Relaxed structures: K2NaCoN6O12

One point defect at a time was put into K2NaCoN6O12: Co-on-N antisite; O vacancy; H interstitial. The perfect cell has 44 atoms. Its lattice was held, and the atoms relaxed.

K2NaCoN6O12 (Fm-3), relaxed in HSE06:
{"group": "Fm-3", "cell": {"a": 10.333}, "sites": [["Co", "4b", 0, 0, 0.5], ["K", "8c", 0.25, 0.25, 0.25], ["N", "24e", 0, 0, 0.3112], ["Na", "4a", 0, 0, 0], ["O", "48h", 0, 0.2483, 0.3978]]}

K2NaCoN6O12 (Fm-3), relaxed in r2SCAN+rVV10:
{"group": "Fm-3", "cell": {"a": 10.058}, "sites": [["Co", "4b", 0, 0, 0.5], ["K", "8c", 0.25, 0.25, 0.25], ["N", "24e", 0, 0, 0.3078], ["Na", "4a", 0, 0, 0], ["O", "48h", 0, 0.2459, 0.1061]]}

A neutral Co-on-N antisite in K2NaCoN6O12 (Fm-3), 44-atom cell, spin-polarized, relaxed in HSE06:
44
Lattice="5.1667 0 -5.1667 5.1667 0 5.1667 0 -10.3334 0" pbc="T T T"
O 5.263 -7.708 -4.137
O 5.263 -2.627 -4.137
N 5.245 -5.168 -3.31
O 4.033 -5.168 -2.928
O 4.095 -0.001 -2.593
O 6.206 -0.001 -2.573
K 7.786 -7.758 -2.505
O 6.103 -5.168 -2.481
K 7.786 -2.577 -2.505
N 5.147 -0.001 -1.966
O 5.076 -7.783 -1.083
O 5.076 -2.552 -1.083
O 7.563 -6.523 -0.056
Co 0.204 -5.168 -0.055
O 7.563 -3.812 -0.056
O 2.565 -9.279 -0.007
O 7.7 -9.28 -0.01
N 5.112 -8.389 -0.023
N 0.112 -7.111 -0.04
O 2.756 -6.225 -0.033
N 2.144 -5.168 -0.046
O 2.756 -4.11 -0.033
N 0.112 -3.224 -0.04
N 5.112 -1.947 -0.023
O 2.565 -1.056 -0.007
O 7.7 -1.056 -0.01
Na 0.02 -0.001 0.008
N 3.182 -0.001 -0.01
Co 5.132 -0.001 -0.017
N 7.084 -0.001 -0.013
Na 5.187 -5.168 0.063
Co 8.211 -5.168 0.494
O 5.118 -7.774 1.033
O 5.118 -2.561 1.033
N 5.129 -0.001 1.933
O 6.288 -5.168 2.541
O 6.189 -0.001 2.548
K 7.704 -7.914 2.56
O 4.176 -5.168 2.649
K 7.704 -2.421 2.56
O 4.078 -0.001 2.554
N 5.259 -5.168 3.207
O 5.253 -7.748 4.083
O 5.253 -2.588 4.083

A neutral Co-on-N antisite in K2NaCoN6O12 (Fm-3), 44-atom cell, spin-polarized, relaxed in PBEsol:
44
Lattice="5.1013 0 -5.1013 5.1013 0 5.1013 0 -10.2026 0" pbc="T T T"
O 5.185 -7.64 -4.054
O 5.185 -2.565 -4.054
N 5.198 -5.102 -3.269
O 3.966 -5.102 -2.873
O 4.022 -0.001 -2.575
O 6.159 -0.001 -2.557
K 7.684 -7.668 -2.497
K 7.684 -2.536 -2.497
O 6.069 -5.102 -2.429
N 5.088 -0.001 -1.941
O 5.023 -7.66 -1.093
O 5.023 -2.544 -1.093
O 7.475 -6.477 -0.063
N 2.09 -5.102 -0.055
O 7.475 -3.728 -0.063
O 2.522 -9.135 -0.006
O 7.63 -9.137 -0.009
N 5.056 -8.275 -0.021
N 0.095 -7.025 -0.031
O 2.71 -6.174 -0.04
Co 0.189 -5.102 -0.033
O 2.71 -4.031 -0.04
N 0.095 -3.18 -0.031
N 5.056 -1.929 -0.021
O 2.522 -1.069 -0.006
O 7.63 -1.068 -0.009
Na 0.006 -0.001 0.003
N 3.147 -0.001 -0.01
Co 5.074 -0.001 -0.015
N 7.004 -0.001 -0.011
Na 5.117 -5.102 0.056
Co 8.126 -5.102 0.461
O 5.067 -7.651 1.047
O 5.067 -2.553 1.047
N 5.073 -0.001 1.912
K 7.613 -7.787 2.531
O 6.203 -5.102 2.499
K 7.613 -2.417 2.531
O 4.009 -0.001 2.541
O 6.145 -0.001 2.535
O 4.066 -5.102 2.617
N 5.163 -5.102 3.178
O 5.171 -7.662 4.009
O 5.171 -2.543 4.009

A neutral Co-on-N antisite in K2NaCoN6O12 (Fm-3), 44-atom cell, spin-polarized, relaxed in r2SCAN:
44
Lattice="5.0864 0 -5.0864 5.0864 0 5.0864 0 -10.1728 0" pbc="T T T"
O 5.161 -7.629 -4.041
O 5.161 -2.545 -4.041
N 5.185 -5.087 -3.237
O 3.962 -5.087 -2.828
O 4.014 -0.001 -2.587
O 6.145 -0.001 -2.569
K 7.658 -7.644 -2.498
K 7.658 -2.531 -2.498
O 6.065 -5.087 -2.412
N 5.077 -0.001 -1.954
O 5.011 -7.622 -1.092
O 5.011 -2.553 -1.092
O 7.445 -6.454 -0.061
N 2.097 -5.087 -0.056
O 7.445 -3.72 -0.061
O 2.498 -9.108 -0.005
O 7.628 -9.11 -0.009
N 5.043 -8.236 -0.022
N 0.089 -7.018 -0.032
O 2.716 -6.156 -0.042
Co 0.182 -5.087 -0.038
Na 5.105 -5.087 0.038
O 2.716 -4.019 -0.042
N 0.089 -3.156 -0.032
N 5.043 -1.939 -0.022
O 2.498 -1.066 -0.005
O 7.628 -1.065 -0.009
N 3.122 -0.001 -0.009
Co 5.062 -0.001 -0.016
N 7.004 -0.001 -0.012
Na 10.17 -0.001 0
Co 8.081 -5.087 0.49
O 5.048 -7.613 1.043
O 5.048 -2.562 1.043
N 5.06 -0.001 1.924
K 7.596 -7.765 2.531
O 6.187 -5.087 2.478
K 7.596 -2.41 2.531
O 6.129 -0.001 2.547
O 4.054 -5.087 2.581
O 3.998 -0.001 2.552
N 5.144 -5.087 3.149
O 5.149 -7.657 3.998
O 5.149 -2.517 3.998

A neutral Co-on-N antisite in K2NaCoN6O12 (Fm-3), 44-atom cell, spin-polarized, relaxed in r2SCAN+rVV10:
44
Lattice="5.0289 0 -5.0289 5.0289 0 5.0289 0 -10.0579 0" pbc="T T T"
O 5.091 -7.565 -3.98
O 5.091 -2.494 -3.98
N 5.131 -5.03 -3.179
O 3.911 -5.03 -2.759
O 3.961 -0.001 -2.578
O 6.093 -0.001 -2.562
O 6.019 -5.03 -2.364
N 5.025 -0.001 -1.946
O 4.958 -7.515 -1.092
O 4.958 -2.545 -1.092
O 7.357 -6.396 -0.068
N 2.078 -5.03 -0.058
O 7.357 -3.664 -0.068
O 2.453 -8.993 -0.003
O 7.569 -8.995 -0.009
N 4.991 -8.128 -0.022
N 0.078 -6.954 -0.029
O 2.697 -6.098 -0.045
Co 0.171 -5.03 -0.034
Na 5.041 -5.03 0.025
O 2.697 -3.961 -0.045
N 0.078 -3.106 -0.029
N 4.991 -1.931 -0.022
O 2.453 -1.067 -0.003
O 7.569 -1.065 -0.009
N 3.076 -0.001 -0.008
Co 5.01 -0.001 -0.016
N 6.945 -0.001 -0.012
Na 10.047 -0.001 -0.003
Co 7.977 -5.03 0.499
O 4.996 -7.505 1.043
O 4.996 -2.555 1.043
N 5.008 -0.001 1.917
O 6.119 -5.03 2.434
K 7.514 -7.669 2.509
K 2.54 -7.559 2.541
O 3.986 -5.03 2.528
K 2.54 -2.501 2.541
K 7.514 -2.39 2.509
O 3.945 -0.001 2.544
O 6.076 -0.001 2.541
N 5.072 -5.03 3.101
O 5.083 -7.592 3.943
O 5.083 -2.467 3.943

A neutral O vacancy in K2NaCoN6O12 (Fm-3), 44-atom cell, relaxed in HSE06:
43
Lattice="5.1667 0 -5.1667 5.1667 0 5.1667 0 -10.3334 0" pbc="T T T"
Co 5.167 -5.121 -5.146
N 5.167 -3.27 -4.959
O 5.167 -7.83 -4.14
N 5.167 -5.168 -3.193
O 4.111 -5.163 -2.57
O 6.222 -5.163 -2.57
O 4.11 -0.078 -2.602
O 6.223 -0.078 -2.602
N 5.167 -0.052 -1.987
O 5.167 -7.801 -1.093
O 5.167 -2.597 -1.084
O 2.602 -9.292 -0.042
O 7.731 -9.292 -0.042
N 5.167 -8.41 -0.034
O 2.578 -6.167 0.006
O 7.755 -6.167 0.006
Na 5.167 -5.169 0.01
N 1.95 -5.117 0.02
N 8.383 -5.117 0.02
O 2.566 -4.056 0.036
O 7.767 -4.056 0.036
N 5.167 -1.975 -0.03
O 2.597 -1.071 -0.024
O 7.736 -1.071 -0.024
N 3.215 -0.016 -0.033
Co 5.167 -0.022 -0.033
N 7.119 -0.016 -0.033
O 5.167 -7.793 1.022
O 5.167 -2.588 1.028
N 5.167 -0.033 1.918
O 4.11 -0.045 2.534
O 6.223 -0.045 2.534
K 2.591 -7.691 2.569
K 7.742 -7.691 2.569
O 4.111 -5.098 2.624
O 6.222 -5.098 2.624
K 2.572 -2.616 2.558
K 7.762 -2.616 2.558
N 5.167 -5.096 3.248
O 5.167 -7.796 4.085
O 5.167 -2.589 4.415
Na 5.167 -10.11 5.086
N 5.167 -7.178 5.151

A neutral O vacancy in K2NaCoN6O12 (Fm-3), 44-atom cell, relaxed in PBEsol:
43
Lattice="5.1013 0 -5.1013 5.1013 0 5.1013 0 -10.2026 0" pbc="T T T"
Co 5.101 -5.025 -5.087
N 5.101 -3.216 -4.912
O 5.101 -7.753 -4.052
N 5.101 -5.093 -3.154
O 4.032 -0.074 -2.585
O 6.17 -0.074 -2.585
O 4.033 -5.097 -2.524
O 6.17 -5.097 -2.524
N 5.101 -0.048 -1.961
O 5.101 -7.677 -1.099
O 5.101 -2.58 -1.097
O 2.554 -9.139 -0.034
O 7.649 -9.139 -0.034
N 5.101 -8.295 -0.029
O 2.549 -6.127 0
O 7.653 -6.127 0
N 1.935 -5.052 0.011
Na 5.101 -5.107 0.016
N 8.267 -5.052 0.011
O 2.578 -3.99 0.023
O 7.625 -3.99 0.023
N 5.101 -1.95 -0.029
O 2.543 -1.075 -0.018
O 7.66 -1.075 -0.018
N 3.172 -0.009 -0.028
Co 5.101 -0.018 -0.03
N 7.031 -0.009 -0.028
O 5.101 -7.672 1.041
O 5.101 -2.573 1.041
N 5.101 -0.032 1.899
K 2.561 -7.609 2.537
K 7.642 -7.609 2.537
K 2.548 -2.58 2.529
K 7.655 -2.58 2.529
O 4.032 -0.043 2.524
O 6.17 -0.043 2.524
O 4.033 -5.043 2.571
O 6.17 -5.043 2.571
N 5.101 -5.027 3.205
O 5.101 -7.724 4.017
O 5.101 -2.512 4.327
Na 5.101 -10.022 5.035
N 5.101 -7.095 5.093

A neutral O vacancy in K2NaCoN6O12 (Fm-3), 44-atom cell, relaxed in r2SCAN:
43
Lattice="5.0864 0 -5.0864 5.0864 0 5.0864 0 -10.1728 0" pbc="T T T"
Co 5.086 -5.015 -5.075
N 5.086 -3.19 -4.908
O 5.086 -7.737 -4.039
N 5.086 -5.077 -3.132
O 4.02 -0.068 -2.593
O 6.152 -0.068 -2.593
O 4.021 -5.08 -2.503
O 6.152 -5.08 -2.503
N 5.086 -0.041 -1.97
O 5.086 -7.632 -1.091
O 5.086 -2.587 -1.092
O 2.527 -9.111 -0.029
O 7.646 -9.111 -0.029
N 5.086 -8.25 -0.024
O 2.561 -6.11 0.002
O 7.612 -6.11 0.002
Na 5.086 -5.095 0.012
N 1.945 -5.039 0.008
N 8.227 -5.039 0.008
O 2.585 -3.979 0.015
O 7.587 -3.979 0.015
N 5.086 -1.958 -0.027
O 2.518 -1.071 -0.015
O 7.654 -1.071 -0.015
N 3.145 -0.006 -0.024
Co 5.086 -0.013 -0.026
N 7.028 -0.006 -0.024
O 5.086 -7.629 1.043
O 5.086 -2.581 1.04
N 5.086 -0.029 1.915
K 2.55 -7.59 2.531
K 7.623 -7.59 2.531
O 4.021 -5.037 2.542
O 6.152 -5.037 2.542
K 2.541 -2.572 2.525
K 7.631 -2.572 2.525
O 4.02 -0.042 2.539
O 6.153 -0.042 2.539
N 5.086 -5.021 3.174
O 5.086 -7.713 4.005
O 5.086 -2.505 4.291
Na 5.086 -10.002 5.025
N 5.086 -7.083 5.077

A neutral O vacancy in K2NaCoN6O12 (Fm-3), 44-atom cell, relaxed in r2SCAN+rVV10:
43
Lattice="5.0289 0 -5.0289 5.0289 0 5.0289 0 -10.0579 0" pbc="T T T"
Co 5.029 -4.958 -5.018
N 5.029 -3.132 -4.855
O 5.029 -7.662 -3.978
N 5.029 -5.018 -3.084
O 3.963 -0.066 -2.584
O 6.095 -0.066 -2.584
O 3.963 -5.022 -2.455
O 6.095 -5.022 -2.455
N 5.029 -0.037 -1.961
O 5.029 -7.521 -1.088
O 5.029 -2.575 -1.093
O 2.478 -8.991 -0.025
O 7.58 -8.991 -0.025
N 5.029 -8.139 -0.021
O 2.552 -6.055 0.001
O 7.506 -6.055 0.001
N 1.937 -4.984 0.007
Na 5.029 -5.04 0.013
N 8.121 -4.984 0.007
O 2.577 -3.923 0.011
O 7.48 -3.923 0.011
N 5.029 -1.948 -0.027
O 2.468 -1.067 -0.013
O 7.59 -1.067 -0.013
N 3.095 -0.002 -0.021
Co 5.029 -0.01 -0.025
N 6.963 -0.002 -0.021
O 5.029 -7.519 1.047
O 5.029 -2.571 1.04
N 5.029 -0.027 1.909
K 2.521 -7.509 2.503
K 7.537 -7.509 2.503
O 3.963 -4.985 2.49
O 6.095 -4.985 2.49
K 2.512 -2.541 2.496
K 7.546 -2.541 2.496
O 3.962 -0.041 2.533
O 6.095 -0.041 2.533
N 5.029 -4.968 3.122
O 5.029 -7.64 3.949
O 5.029 -2.455 4.222
Na 5.029 -9.921 4.976
N 5.029 -7.011 5.022

A neutral H interstitial in K2NaCoN6O12 (Fm-3), 44-atom cell, spin-polarized, relaxed in HSE06:
45
Lattice="5.1667 0 -5.1667 5.1667 0 5.1667 0 -10.3334 0" pbc="T T T"
O 5.126 -7.797 -4.12
O 5.437 -2.506 -4.026
N 5.13 -5.2 -3.207
H 5.012 -2.887 -3.248
O 6.221 -10.288 -2.597
O 6.172 -5.329 -2.585
O 4.08 -5.031 -2.589
O 4.109 -0.03 -2.611
N 5.161 -10.323 -1.991
O 5.124 -7.772 -1.07
O 5.141 -2.578 -1.15
N 3.209 -10.322 -0.054
N 5.137 -1.966 -0.088
O 2.593 -1.042 -0.064
Na 0.024 -10.306 -0.001
O 2.597 -9.263 -0.044
O 7.728 -9.316 -0.041
N 5.15 -8.397 -0.021
N 10.3 -7.168 -0.004
O 2.517 -6.22 0.002
N 1.9 -5.162 0.006
Na 5.13 -5.231 0.016
N 8.294 -5.245 0.021
Co 10.28 -5.189 0.02
O 7.621 -4.227 -0.013
O 2.517 -4.108 0
N 10.138 -3.246 0.021
O 7.702 -1.096 -0.001
Co 5.153 -0.007 -0.048
N 7.102 -0.03 -0.029
O 7.728 -6.332 0.052
O 5.154 -7.795 1.043
O 5.125 -2.597 0.959
N 5.143 -0.021 1.905
O 4.084 -0.032 2.515
O 6.196 -0.016 2.528
K 2.57 -7.764 2.568
K 7.705 -7.759 2.58
O 4.051 -5.19 2.621
O 6.162 -5.169 2.617
K 2.752 -2.591 2.616
K 7.449 -2.585 2.665
N 5.108 -5.181 3.239
O 5.156 -7.78 4.102
O 5.155 -2.583 4.163

A neutral H interstitial in K2NaCoN6O12 (Fm-3), 44-atom cell, spin-polarized, relaxed in r2SCAN:
45
Lattice="5.0864 0 -5.0864 5.0864 0 5.0864 0 -10.1728 0" pbc="T T T"
O 5.054 -7.706 -4.027
O 5.323 -2.397 -3.95
N 5.043 -5.115 -3.154
H 4.94 -2.829 -3.172
O 6.154 -10.139 -2.579
O 4.02 -0.026 -2.592
O 6.101 -5.199 -2.523
O 3.977 -4.991 -2.528
N 5.084 -10.167 -1.965
O 5.051 -7.62 -1.074
O 5.052 -2.587 -1.134
N 5.057 -1.959 -0.065
Na 0.021 -10.158 0
N 3.144 -10.162 -0.036
O 2.525 -9.093 -0.025
O 7.651 -9.147 -0.025
N 5.074 -8.249 -0.013
N 10.136 -7.076 -0.006
O 7.559 -6.259 0.018
O 2.516 -6.144 -0.006
N 8.139 -5.166 0.006
N 1.883 -5.08 -0.004
Na 5.03 -5.141 0.006
Co 10.115 -5.117 0.006
O 7.466 -4.131 -0.012
O 2.499 -4.012 -0.009
N 9.961 -3.168 -0.023
O 2.521 -1.053 -0.047
O 7.628 -1.108 0.006
Co 5.078 -0.01 -0.033
N 7.018 -0.032 -0.017
O 5.048 -2.592 0.993
O 5.071 -7.637 1.059
N 5.071 -0.019 1.912
K 2.527 -7.645 2.527
K 7.598 -7.636 2.543
O 3.963 -5.114 2.53
O 6.094 -5.105 2.53
O 4.004 -0.03 2.532
O 6.136 -0.008 2.539
K 2.672 -2.556 2.566
K 7.396 -2.546 2.581
N 5.029 -5.112 3.158
O 5.072 -7.701 4.013
O 5.095 -2.505 4.047

A neutral H interstitial in K2NaCoN6O12 (Fm-3), 44-atom cell, spin-polarized, relaxed in r2SCAN+rVV10:
45
Lattice="5.0289 0 -5.0289 5.0289 0 5.0289 0 -10.0579 0" pbc="T T T"
O 4.999 -7.635 -3.968
O 5.261 -2.348 -3.905
N 4.984 -5.057 -3.105
H 4.891 -2.78 -3.12
O 6.098 -10.028 -2.569
O 3.963 -0.028 -2.582
O 6.044 -5.107 -2.474
O 3.915 -4.971 -2.477
N 5.027 -10.054 -1.956
O 4.995 -7.514 -1.075
O 4.989 -2.586 -1.129
N 4.998 -1.952 -0.061
Na 0.017 -10.054 -0.01
N 3.096 -10.047 -0.034
O 2.476 -8.979 -0.022
O 7.587 -9.032 -0.023
N 5.018 -8.142 -0.013
N 10.021 -7.007 -0.005
O 7.45 -6.195 0.006
O 2.506 -6.087 -0.001
Na 4.965 -5.08 0.006
N 8.032 -5.103 0.004
Co 9.999 -5.058 0.005
N 1.874 -5.022 -0.003
O 7.361 -4.067 -0.001
O 2.491 -3.954 -0.013
N 9.846 -3.12 -0.03
O 2.474 -1.054 -0.046
O 7.565 -1.108 0.008
Co 5.022 -0.01 -0.031
N 6.955 -0.032 -0.015
O 4.99 -2.583 0.998
O 5.013 -7.53 1.059
N 5.015 -0.017 1.906
K 2.497 -7.558 2.498
K 7.515 -7.551 2.514
O 3.906 -5.056 2.478
O 6.038 -5.055 2.481
K 2.634 -2.53 2.54
K 7.331 -2.52 2.541
O 3.948 -0.027 2.527
O 6.081 -0.005 2.532
N 4.972 -5.057 3.106
O 5.013 -7.633 3.956
O 5.036 -2.46 3.979
